Relaxed structures: amorphous C65H30Si5 at 2.568 g/cm³

A learned potential made each cell by melting and quenching, and DFT then relaxed it at 0 K.

A cell of the glass, at a fixed density (C82H38Si6), relaxed in r2SCAN+rVV10:
126
Lattice="9.168 0 0 0 9.168 0 0 0 9.168" pbc="T T T"
C 8.384 1.084 0.048
C 6.949 4.426 0.018
C 8.445 4.662 0.037
C 2.063 1.229 0.05
H 2.579 8.281 0.083
H 8.979 3.753 0.307
H 8.293 6.984 0.261
C 1.717 5.826 0.409
H 4.309 7.522 0.439
H 1.761 4.75 0.489
H 2.734 6.202 0.458
C 5.333 7.874 0.545
H 5.795 0.801 0.558
C 2.245 9.072 0.724
C 4.085 3.18 0.934
H 8.579 5.359 0.868
H 7.332 8.717 0.886
C 1.788 2.358 1.049
C 6.158 6.697 1.144
C 5.413 0.053 1.228
H 6.676 2.689 1.244
C 8.583 1.569 1.278
C 6.473 3.757 1.261
H 1.142 6.208 1.252
C 5.027 4.034 1.441
H 7.163 7.074 1.38
C 2.776 3.187 1.489
H 4.459 0.413 1.585
C 0.585 2.279 1.94
H 7.904 1.144 1.999
H 2.744 6.786 1.973
C 2.628 8.895 1.969
H 6.074 0.081 2.081
H 7.01 4.197 2.091
H 8.906 4.231 2.175
H 4.235 7.527 2.172
C 4.721 5.138 2.349
H 0.793 7.773 2.258
C 5.597 6.219 2.431
C 3.198 7.643 2.436
C 2.589 4.075 2.612
H 7.806 5.752 2.734
C 0.218 3.487 2.81
H 7.917 8.618 2.775
C 0.923 1.238 2.975
C 3.518 5.052 3.016
H 6.377 7.97 3.023
C 2.215 0.528 3.107
H 4.601 2.932 3.112
H 6.262 3.433 3.331
C 1.45 4.144 3.349
C 0.653 7.844 3.332
C 5.902 7.146 3.556
C 8.581 8.635 3.654
C 9.01 0.877 3.753
C 3.314 1.345 3.755
C 5.431 2.942 3.783
C 8.348 3.159 3.849
C 7.963 5.733 3.808
C 4.639 0.771 3.875
C 3.008 7.504 3.939
C 1.826 8.537 4.019
C 5.711 1.546 4.101
C 2.995 5.901 4.148
C 8.102 1.865 4.214
Si 0.384 6.384 4.339
C 1.64 5.13 4.435
Si 4.639 8.2 4.406
C 7.821 4.38 4.461
C 7.067 6.767 4.503
C 2.911 2.147 4.824
C 7.873 8.033 4.845
C 6.919 1.323 5.011
H 3.705 5.762 4.986
C 5.03 3.596 5.071
C 1.465 0.094 5.264
H 8.54 4.48 5.293
C 3.662 3.289 5.534
C 1.947 1.45 5.62
C 6.995 9.037 5.571
H 5.493 2.836 5.739
Si 6.498 4.474 5.696
C 9.047 7.467 5.766
C 6.67 6.286 5.942
Si 2.348 4.537 6.034
C 5.58 8.547 6.003
H 0.256 4.191 6.11
C 0.791 8.534 6.168
C 6.657 2.027 6.318
C 5.565 7.125 6.383
H 3.788 2.886 6.55
H 7.499 9.15 6.533
C 1.712 1.935 6.871
C 7.203 3.236 6.923
C 5.001 0.334 6.997
C 4.497 6.548 6.962
Si 8.164 6.597 7.088
C 3.19 7.124 7.14
H 8.499 0.795 7.192
C 5.754 1.481 7.238
C 0.324 3.926 7.176
C 2.246 6.008 7.221
C 1.722 3.357 7.273
C 8.535 2.871 7.356
C 2.828 8.406 7.387
C 1.333 8.726 7.543
C 3.774 0.301 7.642
H 2.852 5.346 7.84
C 1.19 1.059 7.929
C 8.897 1.51 7.909
C 9.089 5.213 7.94
C 6.254 3.651 8.032
Si 4.944 5.119 8.022
C 5.484 2.414 8.25
C 1.126 6.209 8.236
H 2.143 3.476 8.265
H 6.685 6.367 8.368
C 0.682 7.675 8.351
H 6.867 9.081 8.394
H 3.742 4.473 8.484
C 3.439 1.309 8.593
C 8.482 7.748 8.678
H 5.648 7.974 8.685
C 4.342 2.278 9.017
C 7.697 8.966 9.079
C 6.224 5.756 9.161

A cell of the glass, at a fixed density (C83H38Si7), relaxed in r2SCAN+rVV10:
128
Lattice="9.2697 0 0 0 9.2697 0 0 0 9.2697" pbc="T T T"
C 7.603 6.635 0.145
C 5.199 7.612 0.094
C 8.101 4.121 0.313
C 6.999 5.238 0.44
H 2.229 7.757 0.406
H 5.6 3.399 0.469
Si 0.873 8.333 0.517
C 6.954 9.121 0.549
C 7.675 2.674 0.63
Si 3.288 2.418 0.741
C 6.582 7.631 0.721
C 3.763 5.122 0.752
C 0.563 5.776 0.84
Si 5.063 0.3 0.853
C 8.697 1.585 0.919
C 8.876 6.949 0.889
C 9.229 4.483 1.255
H 1.466 5.982 1.4
H 2.295 1.049 1.503
C 0.952 3.392 1.467
C 7.88 0.479 1.614
C 0.536 2.094 1.613
C 6.877 2.583 1.836
C 6.548 5.026 1.845
C 3.175 4.783 1.945
H 3.345 8.919 1.86
C 2.32 3.529 1.971
C 1.41 1.106 2.214
H 8.759 4.63 2.241
C 6.759 7.387 2.21
H 4.399 7.032 2.338
C 8.327 7.395 2.268
C 0.894 8.98 2.262
C 6.424 3.731 2.388
C 6.982 1.292 2.586
C 8.69 8.795 2.553
C 5.651 0.562 2.69
C 6.479 6.044 2.729
H 1.833 7.101 2.679
C 3.266 8.675 2.942
H 0.975 5.482 2.999
H 8.682 6.754 3.075
C 1.856 8.115 3.052
C 5.86 8.376 3.146
C 4.449 7.738 3.166
C 4.615 1.385 3.369
C 2.235 3.028 3.421
C 3.51 5.012 3.4
C 2.064 1.543 3.483
H 4.462 5.473 3.46
C 5.81 3.606 3.637
C 3.343 0.708 3.708
C 4.693 2.709 3.675
H 0.131 3.353 3.701
C 7.663 1.139 3.938
C 3.489 3.568 3.967
C 1.166 5.19 4.02
C 8.096 8.983 4.001
C 1.074 3.701 4.115
C 6.4 5.824 4.111
H 4.343 7.149 4.055
H 1.542 8.083 4.097
H 1.367 1.311 4.288
C 2.539 5.69 4.34
C 6.828 8.228 4.288
H 2.593 6.76 4.376
C 5.901 4.603 4.573
H 0.388 5.663 4.584
H 7.744 3.026 4.765
C 8.064 2.012 4.893
C 6.8 6.922 5.027
C 3.3 0.465 5.206
H 1.088 3.374 5.155
C 8.958 8.628 5.155
H 2.338 9.253 5.327
H 2.851 5.415 5.356
H 7.997 4.374 5.494
H 4.152 7.783 5.516
H 5.296 9.11 5.534
H 5.849 2.225 5.723
C 8.063 6.45 5.676
C 9.094 7.332 5.714
Si 3.621 3.481 5.79
H 6.024 6.98 5.806
C 4.287 8.813 5.833
C 5.287 4.289 5.889
C 0.155 0.329 6.01
C 8.809 1.611 6.026
C 3.214 1.727 6.047
H 2.146 1.85 6.241
C 8.254 5.094 6.268
C 5.948 3.041 6.445
H 6.495 0.04 6.536
H 7.013 3.236 6.472
C 0.973 7.028 6.533
H 5.276 5.129 6.564
C 0.331 4.719 6.818
C 1.292 5.728 6.943
C 1.106 0.046 6.993
H 7.295 7.88 7.028
C 1.767 8.059 6.998
H 7.527 4.91 7.061
C 8.889 2.276 7.349
H 5.318 7.102 7.312
C 0.562 3.444 7.359
C 6.655 8.668 7.399
C 4.151 8.769 7.381
C 2.523 5.494 7.614
C 3.048 7.792 7.594
Si 3.887 1.366 7.731
C 5.514 2.572 7.818
H 6.18 5.525 7.779
C 1.825 3.183 7.932
C 2.872 4.14 7.871
C 5.373 8.046 7.868
C 3.404 6.49 8.016
Si 7.254 1.952 8.262
H 7.737 6.706 8.335
H 8.431 9.026 8.329
C 7.406 0.139 8.438
Si 0.668 0.984 8.511
C 2.218 1.95 8.609
H 8.497 4.182 8.586
C 5.806 5.178 8.732
C 5.247 3.757 8.784
C 3.796 3.95 9.05
H 0.922 5.676 9.089
C 4.536 6.18 9.151

A cell of the glass, at a fixed density (C82H38Si6), relaxed in r2SCAN+rVV10:
126
Lattice="9.168 0 0 0 9.168 0 0 0 9.168" pbc="T T T"
C 5.601 1.974 0.052
H 9.039 2.879 0.145
C 3.36 6.718 0.064
H 6.627 2.193 0.334
C 0.028 3.958 0.281
Si 2.811 4.004 0.368
C 0.539 8.777 0.371
C 5.539 4.886 0.457
H 8.147 6.675 0.608
C 1.779 8.336 0.735
C 6.832 4.541 0.77
H 4.991 2.222 0.913
C 7.408 0.035 0.993
Si 4.909 8.741 1.134
C 4.37 4.758 1.32
C 8.717 8.995 1.386
H 1.521 2.448 1.451
C 3.801 6.265 1.478
H 3.007 1.495 1.597
C 0.439 4.204 1.676
H 0.616 5.28 1.699
H 8.212 1.994 1.821
C 1.758 3.425 1.904
C 6.374 0.284 2.037
C 4.977 7.107 1.991
C 7.108 4.104 2.064
H 5.884 6.527 2.11
H 6.238 1.351 2.238
C 2.208 8.04 2.157
H 8.583 6.6 2.363
C 3.525 8.841 2.379
C 4.697 3.962 2.489
C 2.702 6.582 2.498
C 3.335 1.111 2.567
C 8.482 3.886 2.626
H 1.89 5.87 2.556
H 4.31 1.566 2.753
H 0.377 2.038 2.845
C 8.527 2.398 2.79
C 9.103 8.968 2.769
C 6.027 3.771 2.861
H 7.042 7.759 2.954
H 7.153 6.074 3.242
C 1.142 8.404 3.173
C 2.341 3.09 3.339
H 4.797 5.504 3.31
C 8.22 6.196 3.311
C 4.399 7.888 3.27
C 6.737 8.723 3.308
H 1.442 1.18 3.544
C 3.758 3.556 3.534
C 2.423 1.602 3.631
C 8.866 4.928 3.622
C 8.077 0.197 3.83
C 7.832 1.71 3.857
C 3.419 6.838 3.871
H 8.444 6.968 4.04
C 5.512 8.406 4.197
C 6.13 3.495 4.317
C 0.824 4.905 4.334
C 4.386 5.775 4.276
C 1.588 3.642 4.527
C 1.431 8.195 4.522
H 5.171 0.129 4.691
C 6.954 2.225 4.736
C 3.824 4.481 4.691
C 4.726 3.301 4.754
H 2.994 0.029 4.874
C 3.026 1.105 4.947
H 4.082 1.302 4.85
H 0.911 2.866 4.885
H 7.524 4.948 5.018
C 5.669 6.065 4.95
C 2.336 7.13 4.961
C 6.471 4.788 5.123
C 6.039 7.362 5.187
C 8.534 9.152 5.237
C 1.245 5.964 5.274
C 2.657 4.015 5.562
C 0.604 8.672 5.584
H 8.737 3.759 5.774
C 6.578 1.334 5.854
Si 8.789 6.765 6.132
C 4.714 2.828 6.186
H 4.054 7.462 6.234
C 7.06 7.789 6.162
C 7.488 0.168 6.256
H 0.47 1.789 6.333
C 1.926 5.085 6.333
C 2.673 1.536 6.369
H 7.968 5.609 6.367
C 2.977 7.307 6.399
C 5.408 1.542 6.476
C 3.235 2.937 6.517
C 8.911 3.938 6.82
Si 6.072 4.14 6.793
C 1.273 1.359 6.919
H 5.093 8.7 6.894
C 2.809 5.983 7.031
C 1.111 9.011 7.032
C 0.927 4.412 7.255
C 4.838 0.483 7.371
C 3.344 0.592 7.411
C 2.52 8.424 7.419
H 3.063 3.25 7.528
C 7.696 3.824 7.687
C 7.982 0.3 7.75
H 8.274 1.332 7.941
H 1.241 1.83 7.91
C 9.162 7.059 7.911
Si 6.694 7.291 7.984
H 7.579 2.808 8.057
Si 5.152 5.687 8.064
H 1.01 6.761 8.139
C 0.078 8.615 8.086
C 3.338 5.638 8.267
H 3.08 1.048 8.374
H 5.306 2.672 8.445
C 5.494 0.523 8.745
C 1.181 4.454 8.681
C 8.103 6.293 8.746
C 6.901 9.048 8.762
C 7.945 4.701 8.941
C 2.649 7.867 8.882
H 1.245 5.493 9.038
H 3.337 2.718 9.1

A cell of the glass, at a fixed density (C82H38Si6), relaxed in r2SCAN+rVV10:
126
Lattice="9.168 0 0 0 9.168 0 0 0 9.168" pbc="T T T"
Si 5.883 8.974 0.009
C 4.049 0.092 0.132
C 1.756 4.85 0.113
C 3.947 5.877 0.071
C 8.981 6.662 0.237
C 1.13 7.363 0.25
C 8.221 2.536 0.402
C 0.04 0.32 0.577
C 1.258 3.669 0.596
C 6.349 6.069 0.72
C 1.103 8.737 0.762
C 2.751 5.619 0.864
C 5.057 5.557 0.885
H 7.782 3.34 0.988
H 4.54 2.138 1.237
C 2.089 7.008 1.332
H 2.811 1.323 1.372
C 8.695 1.441 1.396
C 3.352 0.38 1.481
C 6.508 0.105 1.639
C 8.626 6.116 1.564
H 6.591 2.578 1.693
C 7.309 5.682 1.678
C 2.259 8.592 1.668
H 4.915 7.88 1.826
C 1.428 3.074 1.853
C 4.686 4.729 1.932
C 7.621 0.619 2.171
C 3.206 4.877 2.165
C 4.694 2.002 2.311
C 0.533 2.109 2.325
C 5.4 8.672 2.415
C 5.986 2.664 2.564
C 0.355 5.898 2.596
C 4.337 0.586 2.674
C 2.329 3.748 2.726
C 7.008 4.807 2.721
C 1.624 6.6 2.68
H 1.935 8.767 2.691
H 3.887 2.569 2.757
C 5.695 4.116 2.837
H 3.687 6.826 2.809
C 2.988 6.04 3.115
H 1.39 7.444 3.322
H 6.547 2.274 3.409
H 6.208 7.08 3.489
C 7.861 0.297 3.563
C 7.966 4.491 3.642
C 0.606 1.754 3.666
C 0.008 5.173 3.698
C 5.783 8.075 3.672
H 2.778 0.049 4.029
H 5.234 6.076 3.965
C 2.136 3.594 4.065
C 3.82 0.331 4.214
C 9.07 0.689 4.173
H 8.838 7.476 4.181
H 4.389 3.362 4.317
C 5.207 4.069 4.259
C 6.904 8.838 4.29
H 7.716 3.782 4.407
C 3.313 5.682 4.518
C 4.588 8.162 4.642
C 1.328 2.541 4.703
C 4.78 5.419 4.69
H 6.007 3.665 4.864
H 7.438 5.886 4.926
C 2.305 4.713 4.96
C 0.849 5.3 4.956
H 6.88 1.96 5.211
C 0.024 7.687 5.193
C 0.529 9.075 5.182
Si 2.949 7.233 5.373
C 3.64 1.304 5.471
H 4.319 2.132 5.457
C 1.085 6.705 5.503
C 0.244 3.105 5.649
C 6.909 8.548 5.733
C 2.194 1.717 5.76
C 0.077 4.412 5.843
C 1.612 0.333 5.885
C 5.421 8.163 5.872
C 7.458 6.147 5.987
C 7.974 7.529 6.073
H 4.013 3.735 6.232
C 6.585 1.92 6.257
Si 5.618 5.957 6.278
H 8.756 1.221 6.369
H 5.582 2.288 6.35
C 2.637 8.624 6.528
H 5.401 3.729 6.641
H 1.108 6.574 6.6
C 8.885 2.231 6.705
Si 2.73 4.245 6.679
C 8.263 5.067 6.717
C 3.78 0.405 6.824
C 6.573 0.497 6.782
C 5.14 9.054 6.855
H 8.284 7.627 7.1
C 2.145 2.588 7.167
C 7.521 2.657 7.189
C 5.872 4.432 7.295
C 7.303 4.125 7.429
H 2.253 8.192 7.442
Si 3.714 6.122 7.528
C 0.79 2.283 7.778
H 9.129 8.951 7.758
H 4.24 2.775 7.898
H 6.049 6.999 8.017
C 7.176 0.571 8.187
C 3.361 0.881 8.213
H 0.89 1.304 8.233
C 3.287 2.338 8.19
H 5.372 4.335 8.245
Si 0.168 5.06 8.337
H 2.326 0.585 8.361
C 7.223 2.035 8.531
H 7.43 4.282 8.511
H 1.66 7.227 8.455
C 8.393 8.952 8.576
H 6.215 2.376 8.824
C 0.232 3.196 8.852
C 7.976 7.547 8.875
C 6.606 7.158 8.978
H 3.024 2.773 9.147
H 3.767 8.218 9.071

A cell of the glass, at a fixed density (C83H38Si7), relaxed in r2SCAN+rVV10:
128
Lattice="9.2697 0 0 0 9.2697 0 0 0 9.2697" pbc="T T T"
H 2.525 6.814 0.017
H 7.054 8.39 0
C 7.639 4.185 0.317
H 5.084 7.076 0.293
H 3.88 3.007 0.431
C 7.696 5.658 0.398
C 2.306 5.801 0.353
H 0.002 7.101 0.424
C 1.813 3.186 0.575
C 9.167 6.01 0.579
H 5.036 4.641 0.704
C 4.001 9.038 0.832
C 6.265 0.708 0.928
C 1.512 1.758 0.914
C 8.258 2.108 1.213
H 2.009 8.338 1.195
H 2.389 1.366 1.403
C 5.295 9.071 1.414
H 2.017 3.669 1.539
C 3.043 8.328 1.526
C 7.811 3.51 1.592
H 5.971 5.721 1.636
C 6.994 6.079 1.634
H 6.912 7.155 1.582
C 7.294 1.133 1.713
H 3.984 1.489 1.936
C 0.363 1.911 1.865
C 1.88 5.881 1.911
C 0.526 5.817 1.956
H 5.393 2.472 2.185
Si 8.939 8.007 2.328
H 0.561 2.835 2.399
C 5.623 8.331 2.534
C 3.404 7.529 2.587
C 4.5 2.086 2.664
C 7.667 4.098 2.798
H 2.531 1.08 2.897
H 5.477 4.239 2.889
C 7.571 5.623 2.915
C 4.716 7.452 3.044
C 2.416 6.638 3.135
C 7.447 0.961 3.161
C 3.737 3.196 3.229
H 1.179 4.072 3.226
C 9.043 6.029 3.172
Si 0.005 0.804 3.27
C 4.526 4.261 3.399
H 5.427 0.417 3.584
Si 7.124 8.341 3.632
C 5.216 6.377 3.819
C 2.465 1.338 3.942
C 4.863 1.271 3.903
C 7.076 2.068 4.005
C 7.523 3.389 4.013
C 6.687 6.236 3.997
C 4.243 5.415 4.09
Si 1.119 7.997 4.069
C 2.641 2.84 4.16
C 1.459 3.773 4.228
H 3.614 8.947 4.328
C 2.877 5.929 4.442
C 1.308 0.665 4.536
C 3.662 0.729 4.593
C 0.344 5.859 4.585
H 0.58 3.279 4.655
C 5.784 2.033 4.753
H 5.424 3.054 4.862
C 1.67 5.09 4.985
H 3.96 7.598 5.108
H 3.08 2.89 5.165
C 7.279 4.075 5.196
C 7.15 5.567 5.265
C 3.21 6.958 5.515
C 8.559 5.941 5.659
H 2.353 7.625 5.676
Si 7.165 9.267 5.743
H 4.689 4.472 5.828
H 5.19 8.169 5.807
C 1.268 1.104 5.971
H 1.274 2.204 5.989
Si 9.23 7.684 5.978
C 3.646 0.819 6.083
C 5.978 1.46 6.09
H 6.47 5.826 6.073
C 7.522 3.392 6.427
H 3.838 3.145 6.589
C 1.837 4.871 6.598
Si 9 0.632 6.708
C 2.459 0.72 6.797
C 4.794 1.082 6.797
H 1.559 3.829 6.787
C 4.248 4.134 6.76
C 3.686 6.415 6.817
C 5.532 7.848 6.782
C 6.977 2.189 6.875
C 8.931 5.231 6.896
C 3.178 5.098 7.23
C 6.752 8.244 7.154
C 8.409 4.066 7.295
C 1.07 7.197 7.4
H 2.102 7.515 7.368
H 6.201 4.43 7.524
C 0.888 5.721 7.508
C 4.746 6.935 7.473
H 7.085 5.898 7.642
C 5.243 4.119 7.881
C 2.459 0.555 8.197
C 4.847 0.884 8.174
C 7.084 1.809 8.238
H 3.045 2.834 8.169
H 5.327 3.115 8.252
H 0.718 7.701 8.294
C 0.044 1.09 8.415
C 7.344 7.793 8.412
H 8.415 7.897 8.377
C 6.899 6.377 8.582
C 8.717 3.532 8.659
C 5.346 6.396 8.749
C 3.729 0.403 8.845
C 3.289 4.891 8.831
C 1.276 0.965 8.947
C 6.08 1.139 8.856
C 8.355 2.083 8.956
C 4.774 5.034 8.99
C 0.99 5.352 8.99
C 3.067 3.406 9.09
H 6.695 3.828 9.201
C 0.755 3.942 9.169

A cell of the glass, at a fixed density (C82H38Si6), relaxed in r2SCAN+rVV10:
126
Lattice="9.168 0 0 0 9.168 0 0 0 9.168" pbc="T T T"
C 1.947 3.683 0.104
H 7.608 6.835 0.132
C 8.858 4.438 0.238
H 1.516 1.283 0.431
C 5.016 1.49 0.405
Si 2.246 5.474 0.533
H 7.916 4.006 0.551
C 5.903 5.753 0.618
C 1.771 8.162 0.702
C 0.349 8.63 0.805
C 7.008 6.43 0.92
H 5.096 0.568 0.974
C 2.448 1.249 1
C 7.712 1.683 0.969
H 6.97 8.786 0.991
H 8.747 1.972 1.126
C 4.621 3.756 1.227
H 1.761 7.196 1.221
C 5.511 2.607 1.271
C 0.393 5.205 1.341
H 5.014 7.647 1.38
C 2.686 9.049 1.425
C 7.469 0.338 1.638
C 6.805 2.675 1.562
C 5.184 5.048 1.725
H 3.718 3.523 1.774
C 8.812 8.967 2.034
H 7.286 3.486 2.064
C 2.253 2.114 2.206
Si 1.467 3.889 2.2
Si 3.67 5.994 2.16
C 7.507 6.346 2.233
C 8.728 5.824 2.378
C 4.495 7.646 2.351
C 3.653 8.85 2.386
H 6.79 0.449 2.473
H 8.63 7.983 2.472
C 0.944 1.895 2.845
H 6.763 4.345 3.026
H 1.605 7.001 2.978
C 0.358 0.577 3.127
C 5.905 4.983 3.081
C 3.315 1.953 3.235
C 3.998 0.712 3.297
C 0.423 3.05 3.427
C 6.52 6.353 3.393
C 5.569 7.517 3.354
H 1.201 9.118 3.459
C 0.023 5.84 3.725
H 7.586 0.992 3.826
C 1.215 6.42 3.811
H 6.228 2.044 3.917
Si 2.998 4.751 3.89
C 3.551 2.971 4.096
H 3.092 7.691 4.076
H 8.82 7.812 4.154
C 8.526 0.688 4.252
C 5.835 8.416 4.305
C 4.894 0.434 4.478
C 8.842 3.057 4.549
H 6.955 3.881 4.656
Si 5.065 4.64 4.718
C 5.673 1.742 4.802
C 2.102 6.111 4.871
C 7.045 6.412 4.904
C 8.409 8.506 4.868
H 1.844 1.736 4.959
C 8.365 5.546 4.951
C 4.614 2.862 5.11
C 7.947 4.077 5.073
C 3.009 7.286 5.085
H 1.126 4.281 5.17
C 7.011 7.956 5.175
C 8.891 1.749 5.263
H 4.009 6.966 5.303
C 3.949 0.252 5.638
C 1.168 1.473 5.769
C 1.449 5.125 5.799
C 5.93 5.832 5.863
C 2.778 8.552 5.87
C 6.506 1.529 6.037
H 5.263 6.677 5.994
H 7.773 3.881 6.128
C 0.095 8.422 6.111
C 1.429 0.02 6.173
C 0.101 5.718 6.199
H 6.764 8.143 6.227
C 7.853 1.729 6.322
C 4.042 2.619 6.512
C 2.462 4.558 6.721
C 4.234 1.115 6.794
C 9.117 7.092 6.783
H 8.705 9.036 6.827
C 1.431 2.339 6.921
H 3.298 6.45 6.892
H 8.87 5.059 6.963
H 8.041 7.071 6.995
C 5.669 1.219 7.106
C 2.716 3.105 7.094
C 3.305 5.441 7.247
C 6.206 5.411 7.323
H 4.547 7.848 7.365
C 2.323 8.862 7.374
Si 5.495 3.466 7.559
H 7.255 5.403 7.575
C 8.277 1.915 7.651
C 0.433 2.494 7.833
C 3.527 0.472 7.959
C 0.499 7.298 8.126
H 2.562 6.97 8.296
C 1.88 7.81 8.346
C 4.437 8.409 8.291
C 6.028 1.46 8.426
C 4.029 5.246 8.443
C 5.383 5.791 8.464
C 3.079 2.993 8.608
H 8.555 5.073 8.576
H 7.839 8.479 8.614
H 5.448 8.599 8.618
C 7.39 1.695 8.694
H 0.449 6.359 8.679
C 0.667 3.467 8.86
C 4.254 3.861 8.92
C 8.868 8.279 8.868
H 4.005 7.756 9.028
C 3.503 1.556 9.094
